Relaxed structures: Nb11Mo

One point defect at a time was put into Nb11Mo: Nb vacancy (site 2 of 5); Nb vacancy (site 4 of 5); Nb vacancy (site 5 of 5). The perfect cell has 36 atoms. Its lattice was held, and the atoms relaxed.

Nb11Mo (C2/m), relaxed in r2SCAN:
{"group": "C2/m", "cell": {"a": 4.635, "b": 14.026, "c": 6.566, "beta": 90.0}, "sites": [["Mo", "2c", 0, 0, 0.5], ["Nb", "2a", 0, 0, 0], ["Nb", "4g", 0, 0.3329, 0], ["Nb", "4h", 0, 0.3327, 0.5], ["Nb", "4i", 0.0002, 0.5, 0.2548], ["Nb", "8j", 0, 0.1636, 0.2527]]}

Nb11Mo (C2/m), relaxed in PBEsol:
{"group": "C2/m", "cell": {"a": 4.609, "b": 13.844, "c": 6.502, "beta": 90.0}, "sites": [["Mo", "2c", 0, 0, 0.5], ["Nb", "2a", 0, 0, 0], ["Nb", "4g", 0, 0.3332, 0], ["Nb", "4h", 0, 0.3333, 0.5], ["Nb", "4i", 0.0002, 0.5, 0.254], ["Nb", "8j", 0, 0.1642, 0.2524]]}

A neutral Nb vacancy (site 2 of 5) in Nb11Mo (C2/m), 36-atom cell, relaxed in r2SCAN:
35
Lattice="-4.6346 0 6.5656 2.3173 -7.0128 6.5656 2.3173 7.0128 6.5656" pbc="T T T"
Mo 0 -0.007 3.283
Nb -0.096 -2.282 4.923
Nb -2.317 -0.067 4.947
Nb -0.017 2.309 4.897
Nb 2.284 -6.978 6.579
Nb 2.288 -2.342 6.569
Nb 0.034 0.035 6.552
Nb -2.317 2.326 6.566
Nb 2.285 2.299 6.578
Nb 0.029 4.671 6.562
Nb -0.093 -2.287 8.144
Nb 2.334 -4.704 8.234
Nb -2.318 -0.067 8.185
Nb 2.414 4.73 8.208
Nb 2.326 -0.022 8.251
Nb -0.012 2.295 8.255
Nb -0.021 -4.656 9.813
Nb 2.317 -2.355 9.848
Mo -0.012 -0.014 9.82
Nb 2.317 2.359 9.848
Nb -0.001 4.669 9.81
Nb -2.317 -2.344 9.887
Nb -2.296 2.357 9.884
Nb -2.306 -4.718 11.442
Nb 0.006 -2.298 11.434
Nb -2.306 -0.004 11.426
Nb 2.308 -0.022 11.446
Nb 0.004 2.368 11.535
Nb -2.224 4.725 11.553
Nb 0 0.014 13.131
Nb 2.35 2.299 13.119
Nb -0.004 2.368 14.728
Nb -0.006 -2.298 14.829
Nb 2.306 -0.004 14.837
Mo 0.012 -0.014 16.442

A neutral Nb vacancy (site 2 of 5) in Nb11Mo (C2/m), 36-atom cell, relaxed in PBEsol:
35
Lattice="-4.6088 0 6.5023 2.3044 -6.922 6.5023 2.3044 6.922 6.5023" pbc="T T T"
Mo 0 -0.009 3.251
Nb -0.078 -2.264 4.877
Nb -2.304 -0.064 4.899
Nb -0.012 2.285 4.855
Nb 2.277 -6.898 6.513
Nb 2.28 -2.309 6.5
Nb 0.027 0.024 6.491
Nb -2.304 2.29 6.502
Nb 2.278 2.279 6.513
Nb 0.024 4.613 6.504
Nb 2.317 -4.637 8.149
Nb -0.076 -2.268 8.078
Nb -2.305 -0.064 8.105
Nb 2.382 4.658 8.127
Nb 2.31 -0.015 8.162
Nb -0.009 2.272 8.174
Nb -0.015 -4.603 9.724
Mo -0.01 -0.011 9.73
Nb -0.002 4.616 9.732
Nb -2.303 -2.306 9.775
Nb 2.304 -2.315 9.753
Nb -2.289 2.319 9.783
Nb 2.304 2.322 9.753
Nb -2.295 -4.65 11.333
Nb 0.006 -2.276 11.332
Nb -2.295 -0.001 11.321
Nb 2.298 -0.015 11.345
Nb 0.003 2.339 11.42
Nb -2.228 4.654 11.429
Nb 0 0.015 13.005
Nb 2.331 2.279 12.994
Nb -0.003 2.339 14.59
Nb -0.006 -2.276 14.677
Nb 2.295 -0.002 14.688
Mo 0.01 -0.011 16.279

A neutral Nb vacancy (site 4 of 5) in Nb11Mo (C2/m), 36-atom cell, relaxed in r2SCAN (doubtful: the result may have an error that comes from the set-up or the analysis):
35
Lattice="-4.6346 0 6.5656 2.3173 -7.0128 6.5656 2.3173 7.0128 6.5656" pbc="T T T"
Mo -0.045 0 3.327
Nb -2.359 0 4.838
Nb -0.019 -2.273 4.912
Nb -0.019 2.273 4.912
Nb 0.017 -4.68 6.562
Nb -2.339 -2.293 6.598
Nb -0.178 0 6.649
Nb -2.339 2.293 6.598
Nb 0.017 4.68 6.562
Nb -4.478 0 6.689
Nb 2.271 -4.685 8.232
Nb 0.034 -2.286 8.225
Nb 2.335 0 8.245
Nb 0.034 2.286 8.225
Nb 2.271 4.685 8.232
Nb -2.337 -2.16 9.71
Nb -2.337 2.16 9.71
Mo 0.027 0 9.834
Nb -0.031 -4.618 9.873
Nb 2.36 -2.344 9.868
Nb 2.36 2.344 9.868
Nb -0.031 4.618 9.873
Nb 0.003 -2.253 11.442
Nb 0.003 2.253 11.442
Nb -2.302 -4.681 11.488
Nb -2.341 0 11.466
Nb 2.395 0 11.489
Nb -2.302 4.681 11.488
Nb -2.315 -2.296 13.084
Nb 0.032 0 13.111
Nb -2.315 2.296 13.084
Nb 0.005 -2.329 14.78
Nb 2.326 0 14.818
Nb 0.005 2.329 14.78
Mo 0.007 0 16.448

A neutral Nb vacancy (site 4 of 5) in Nb11Mo (C2/m), 36-atom cell, relaxed in PBEsol (doubtful: the result may have an error that comes from the set-up or the analysis):
35
Lattice="-4.6088 0 6.5023 2.3044 -6.922 6.5023 2.3044 6.922 6.5023" pbc="T T T"
Mo -0.034 0 3.291
Nb -2.337 0 4.817
Nb -0.014 -2.255 4.864
Nb -0.014 2.255 4.864
Nb 0.014 -4.623 6.5
Nb -2.321 -2.27 6.53
Nb -2.321 2.27 6.53
Nb 0.014 4.623 6.5
Nb -4.472 0 6.614
Nb -0.147 0 6.574
Nb 2.268 -4.626 8.15
Nb 0.026 -2.267 8.141
Nb 0.026 2.267 8.141
Nb 2.268 4.626 8.15
Nb 2.313 0 8.155
Nb -2.319 -2.142 9.634
Nb -2.319 2.142 9.634
Mo 0.021 0 9.741
Nb -0.026 -4.574 9.777
Nb 2.34 -2.308 9.765
Nb 2.34 2.308 9.765
Nb -0.026 4.574 9.777
Nb 0.001 -2.236 11.336
Nb 0.001 2.236 11.336
Nb -2.292 -4.621 11.378
Nb -2.324 0 11.353
Nb 2.367 0 11.377
Nb -2.292 4.621 11.378
Nb -2.304 -2.275 12.959
Nb 0.023 0 12.989
Nb -2.304 2.275 12.959
Nb 0.003 -2.303 14.638
Nb 0.003 2.303 14.638
Nb 2.312 0 14.672
Mo 0.004 0 16.29

A neutral Nb vacancy (site 5 of 5) in Nb11Mo (C2/m), 36-atom cell, relaxed in r2SCAN (doubtful: the result may have an error that comes from the set-up or the analysis):
35
Lattice="-4.6346 0 6.5656 2.3173 -7.0128 6.5656 2.3173 7.0128 6.5656" pbc="T T T"
Mo -0.013 0.02 3.294
Nb 0.018 -2.297 4.9
Nb -2.336 -0.024 4.883
Nb -0.026 2.284 4.907
Nb -0.006 0.033 6.551
Nb 2.274 -4.723 8.22
Nb 0.058 -2.24 8.189
Nb -2.315 0.003 8.242
Nb 0.026 2.3 8.211
Nb 2.271 4.768 8.243
Nb 2.32 -0.015 8.263
Nb -0.165 -4.672 9.7
Nb -2.3 -2.398 9.773
Nb 2.492 2.352 9.772
Nb 2.306 -2.376 9.863
Mo 0.013 0.019 9.874
Nb -2.334 2.332 9.894
Nb -0.005 4.65 9.892
Nb -0.022 -2.298 11.435
Nb 0.026 2.31 11.398
Nb -2.314 -4.739 11.49
Nb -2.282 0.033 11.491
Nb 2.307 -0.001 11.472
Nb -2.317 4.673 11.522
Nb -0.016 -4.683 13.083
Nb 2.272 -2.365 13.119
Nb -2.283 -2.319 13.09
Nb 2.229 2.356 13.126
Nb -2.315 6.999 13.12
Nb 0.007 0.156 13.234
Nb -2.202 2.374 13.214
Nb 0.015 4.56 13.225
Nb -0.009 -2.303 14.802
Nb 2.312 -0.04 14.814
Mo -0.003 -0.021 16.427

A neutral Nb vacancy (site 5 of 5) in Nb11Mo (C2/m), 36-atom cell, relaxed in PBEsol (doubtful: the result may have an error that comes from the set-up or the analysis):
35
Lattice="-4.6088 0 6.5023 2.3044 -6.922 6.5023 2.3044 6.922 6.5023" pbc="T T T"
Mo -0.011 0.019 3.261
Nb -2.316 -0.018 4.841
Nb 0.016 -2.279 4.858
Nb -0.026 2.266 4.856
Nb -0.008 0.026 6.492
Nb 2.269 -4.652 8.133
Nb 0.044 -2.232 8.119
Nb 0.023 2.276 8.133
Nb -2.303 -0.003 8.158
Nb 2.302 -0.012 8.176
Nb 2.268 4.688 8.16
Nb -0.142 -4.618 9.632
Nb -2.294 -2.347 9.696
Nb 2.451 2.309 9.688
Nb 2.294 -2.332 9.762
Mo 0.008 0.016 9.782
Nb -2.32 2.3 9.784
Nb -0.001 4.599 9.794
Nb -0.02 -2.273 11.333
Nb 0.022 2.282 11.308
Nb -2.299 -4.666 11.369
Nb -2.279 0.032 11.383
Nb 2.298 0.002 11.365
Nb -2.302 4.614 11.403
Nb -0.011 -4.621 12.961
Nb -2.277 -2.29 12.967
Nb 2.267 -2.325 12.994
Nb 2.239 2.319 12.997
Nb -2.299 6.91 12.99
Nb 0.006 0.142 13.102
Nb -2.216 2.333 13.069
Nb 0.014 4.503 13.091
Nb -0.006 -2.273 14.652
Nb 2.304 -0.029 14.663
Mo 0 -0.017 16.266
